Relaxed crystal structures

GdIrSn (P-62m), relaxed in PBE:
{"group": "P-62m", "cell": {"a": 7.422, "c": 4.111}, "sites": [["Gd", "3g", 0.5908, 0, 0.5], ["Sn", "3f", 0.2542, 0, 0], ["Ir", "2c", "1/3", "2/3", 0], ["Ir", "1b", 0, 0, 0.5]]}

GdSn3N5 (Cmcm), relaxed in PBE:
{"group": "Cmcm", "cell": {"a": 3.285, "b": 10.793, "c": 13.397}, "sites": [["Gd", "4c", 0, 0.5265, 0.25], ["Sn", "4a", 0, 0, 0], ["Sn", "8f", 0, 0.2727, 0.1117], ["N", "4c", 0, 0.1802, 0.25], ["N", "8f", 0, 0.3568, 0.5452], ["N", "8f", 0, 0.0894, 0.6395]]}

Sn3N4 (Fd-3m), relaxed in PBE:
{"group": "Fd-3m", "origin": 2, "cell": {"a": 9.137}, "sites": [["Sn", "8a", 0.125, 0.125, 0.125], ["Sn", "16d", 0.5, 0.5, 0.5], ["N", "32e", 0.2591, 0.2591, 0.2591]]}

GdNi3Sn2 (P6/mmm), relaxed in PBE:
{"group": "P6/mmm", "cell": {"a": 9.561, "c": 4.085}, "sites": [["Gd", "1a", 0, 0, 0], ["Gd", "2d", "1/3", "2/3", 0.5], ["Ni", "3f", 0.5, 0, 0], ["Ni", "6l", 0.1852, 0.3704, 0], ["Sn", "6k", 0.323, 0, 0.5]]}

GdIr2Sn (Fm-3m), relaxed in PBE:
{"group": "Fm-3m", "cell": {"a": 6.723}, "sites": [["Gd", "4a", 0, 0, 0], ["Sn", "4b", 0.5, 0.5, 0.5], ["Ir", "8c", 0.25, 0.25, 0.25]]}

GdIr4Sn2 (I4/mcm), relaxed in PBE:
{"group": "I4/mcm", "cell": {"a": 7.625, "c": 9.458}, "sites": [["Gd", "4a", 0, 0, 0.25], ["Ir", "16l", 0.1327, 0.6327, 0.1555], ["Sn", "8h", 0.3337, 0.8337, 0]]}
